Relaxed structures: P63/mmc C(0001) on R-3 ZnPdF6(0001)

8 cells of C(0001) on 2 of ZnPdF6(0001), with [11-20] along [11-20]; the film is strained by −1.0% and −1.0% in the plane and +0.3% along its normal. The learned potential PET-MAD placed the film on the substrate, for up to three pairs of terminations. DFT then relaxed up to 6 Å on each side of the interface, with the rest of the substrate held and the rest of the film rigid, and the same atoms of each slab alone.

The interface (64 C, 48 F, 8 Pd and 8 Zn atoms), relaxed in r2SCAN+rVV10:
128
Lattice="-2.4322 4.2127 0 -7.2965 -4.2127 0 0 0 43.2" pbc="T T F"
F -5.943 -1.473 6.915
F -8.183 -0.099 7.006
F -3.088 -0.063 7.03
F -5.514 1.527 6.972
F -0.922 1.424 7.053
F -3.213 2.837 7.107
Zn -4.808 -2.773 7.821
Pd -7.458 -1.477 8.097
Pd -4.74 2.866 8.122
F -6.505 -2.804 9.179
F -4.06 -1.403 9.168
F -6.556 -0.012 9.161
F -1.609 -0.018 9.319
F -4.089 1.429 9.311
F -1.613 2.782 9.343
Zn -4.847 0.024 10.456
Zn -2.448 4.198 10.488
F -5.632 -1.446 11.594
F -8.092 0.059 11.594
F -3.228 0.059 11.594
F -5.733 1.388 11.594
F -0.869 1.388 11.594
F -3.2 2.766 11.594
Pd -4.864 -2.808 12.712
Pd -2.432 1.404 12.712
F -6.428 -2.792 13.83
F -4.069 -1.463 13.83
F -6.529 0.042 13.83
F -1.665 0.042 13.83
F -3.995 1.421 13.83
F -1.636 2.75 13.83
Zn -7.296 -1.404 14.987
Zn -2.432 -1.404 14.987
F -8.064 -2.851 16.143
F -5.66 -1.345 16.143
F -8.166 -0.017 16.143
F -3.301 -0.016 16.143
F -5.632 1.362 16.143
F -3.228 2.867 16.143
Pd -4.864 0 17.262
Pd 0 0 17.262
F -6.501 -2.867 18.38
F -4.097 -1.362 18.38
F -6.428 0.017 18.38
F -1.563 0.016 18.38
F -4.069 1.345 18.38
F -1.665 2.851 18.38
Zn -7.312 1.371 19.532
Zn -2.417 1.431 19.508
F -8.066 -0.042 20.676
F -3.244 0.03 20.744
F -0.84 1.399 20.708
F -3.205 2.846 20.655
F -5.707 -1.428 20.785
F -5.607 1.453 20.767
Pd -7.42 -1.47 21.867
Pd -4.699 2.881 21.879
Zn -4.887 -0.019 22.033
F -1.63 2.785 22.942
F -6.654 -2.744 23.003
F -3.845 -1.339 23.037
F -6.596 -0.119 22.982
F -1.522 -0.051 22.994
F -4.016 1.435 23.023
C -8.441 -2.074 25.817
C -6.011 -2.073 25.831
C -7.228 -1.371 25.826
C -4.798 -1.369 25.844
C -9.658 0.033 25.813
C -7.227 0.034 25.833
C -4.795 0.036 25.844
C -2.361 0.035 25.834
C -8.444 0.734 25.822
C -6.013 0.739 25.843
C -3.578 0.735 25.841
C -1.145 0.735 25.818
C -6.011 2.143 25.848
C -3.577 2.141 25.835
C -4.794 2.842 25.842
C -2.362 2.841 25.819
C -7.242 -2.797 29.184
C -8.459 -2.095 29.183
C -6.026 -2.096 29.185
C -8.46 -0.691 29.184
C -6.027 -0.691 29.186
C -3.595 -0.692 29.187
C -9.677 0.011 29.183
C -7.244 0.01 29.185
C -4.811 0.01 29.187
C -2.381 0.013 29.186
C -7.242 1.415 29.186
C -4.809 1.415 29.187
C -2.379 1.418 29.185
C -6.026 2.116 29.187
C -3.595 2.119 29.186
C -3.596 3.524 29.185
C -8.367 -2.045 32.564
C -5.935 -2.045 32.564
C -7.151 -1.343 32.564
C -4.719 -1.343 32.564
C -9.583 0.061 32.564
C -7.151 0.061 32.564
C -4.719 0.061 32.564
C -2.287 0.061 32.564
C -8.367 0.763 32.564
C -5.935 0.763 32.564
C -3.503 0.763 32.564
C -1.071 0.764 32.564
C -5.935 2.168 32.564
C -3.503 2.168 32.564
C -4.719 2.87 32.564
C -2.287 2.87 32.564
C -7.121 -2.736 36.084
C -8.336 -2.034 36.085
C -5.904 -2.034 36.085
C -8.337 -0.63 36.084
C -5.905 -0.63 36.084
C -3.472 -0.63 36.084
C -9.553 0.072 36.085
C -7.12 0.072 36.085
C -4.688 0.072 36.085
C -2.256 0.072 36.085
C -7.121 1.476 36.084
C -4.689 1.476 36.084
C -2.256 1.476 36.084
C -5.904 2.178 36.085
C -3.472 2.178 36.085
C -3.472 3.583 36.084

The slab of R-3 ZnPdF6(0001) alone (48 F, 8 Pd and 8 Zn atoms), relaxed in r2SCAN+rVV10:
64
Lattice="-2.4322 4.2127 0 -7.2965 -4.2127 0 0 0 30.24" pbc="T T F"
F -5.943 -1.473 7.048
F -8.183 -0.099 7.139
F -5.514 1.527 7.105
F -3.088 -0.063 7.163
F -0.922 1.424 7.187
F -3.213 2.837 7.24
Zn -4.808 -2.773 7.955
Pd -7.458 -1.477 8.23
Pd -4.74 2.866 8.255
F -6.505 -2.804 9.313
F -4.06 -1.403 9.301
F -6.556 -0.012 9.294
F -4.089 1.429 9.445
F -1.609 -0.018 9.452
F -1.613 2.782 9.476
Zn -4.847 0.024 10.589
Zn -2.448 4.198 10.621
F -5.632 -1.446 11.727
F -8.092 0.059 11.727
F -3.228 0.059 11.727
F -5.733 1.388 11.727
F -0.869 1.388 11.727
F -3.2 2.766 11.727
Pd -4.864 -2.808 12.845
Pd -2.432 1.404 12.845
F -6.428 -2.792 13.964
F -4.069 -1.463 13.964
F -6.529 0.042 13.964
F -1.665 0.042 13.964
F -3.995 1.421 13.964
F -1.636 2.75 13.964
Zn -7.296 -1.404 15.12
Zn -2.432 -1.404 15.12
F -8.064 -2.851 16.276
F -5.66 -1.345 16.276
F -8.166 -0.017 16.276
F -3.301 -0.016 16.276
F -5.632 1.362 16.276
F -3.228 2.867 16.276
Pd -4.864 0 17.395
Pd 0 0 17.395
F -6.501 -2.867 18.513
F -4.097 -1.362 18.513
F -6.428 0.017 18.513
F -1.563 0.016 18.513
F -4.069 1.345 18.513
F -1.665 2.851 18.513
Zn -2.417 1.422 19.643
Zn -7.316 1.38 19.693
F -3.264 2.844 20.747
F -8.093 -0.037 20.776
F -0.82 1.408 20.773
F -5.67 -1.398 20.943
F -3.227 -0.004 20.919
F -5.604 1.416 20.941
Pd -7.435 -1.469 21.971
Pd -4.707 2.886 21.996
Zn -4.938 -0.035 22.315
F -1.515 -0.007 23.027
F -1.684 2.752 22.966
F -6.664 -2.753 23.067
F -6.671 -0.128 23.129
F -3.978 1.506 23.077
F -3.782 -1.33 23.186

The strained slab of P63/mmc C(0001) alone (64 C atoms), relaxed in r2SCAN+rVV10:
64
Lattice="-2.4322 4.2127 0 -7.2965 -4.2127 0 0 0 24" pbc="T T F"
C -8.461 -2.109 6.745
C -6.029 -2.109 6.745
C -7.245 -1.407 6.745
C -4.813 -1.407 6.746
C -9.677 -0.003 6.745
C -7.245 -0.003 6.745
C -4.813 -0.003 6.745
C -2.381 -0.003 6.745
C -8.461 0.699 6.745
C -6.029 0.699 6.745
C -3.597 0.699 6.746
C -1.165 0.699 6.745
C -6.029 2.103 6.745
C -3.597 2.104 6.745
C -4.813 2.805 6.745
C -2.381 2.806 6.746
C -7.206 -2.784 10.266
C -8.422 -2.082 10.266
C -5.99 -2.082 10.266
C -8.422 -0.678 10.265
C -5.99 -0.678 10.265
C -3.558 -0.678 10.265
C -9.638 0.024 10.266
C -7.206 0.024 10.265
C -4.774 0.024 10.266
C -2.342 0.024 10.265
C -7.206 1.429 10.265
C -4.774 1.428 10.265
C -2.342 1.428 10.265
C -5.99 2.13 10.266
C -3.558 2.13 10.266
C -3.558 3.535 10.265
C -8.401 -2.085 13.734
C -5.969 -2.085 13.734
C -7.185 -1.383 13.735
C -4.753 -1.383 13.735
C -9.617 0.022 13.734
C -7.185 0.022 13.734
C -4.753 0.022 13.734
C -2.32 0.022 13.734
C -8.401 0.724 13.735
C -5.969 0.724 13.735
C -3.536 0.724 13.735
C -1.104 0.724 13.735
C -5.969 2.128 13.734
C -3.537 2.128 13.734
C -4.753 2.83 13.735
C -2.32 2.83 13.735
C -7.154 -2.776 17.255
C -8.37 -2.074 17.255
C -5.938 -2.074 17.255
C -8.37 -0.67 17.255
C -5.938 -0.67 17.255
C -3.506 -0.67 17.255
C -9.586 0.032 17.255
C -7.154 0.032 17.255
C -4.722 0.032 17.255
C -2.29 0.032 17.255
C -7.154 1.437 17.255
C -4.722 1.437 17.255
C -2.29 1.437 17.255
C -5.938 2.139 17.255
C -3.506 2.139 17.255
C -3.506 3.543 17.255
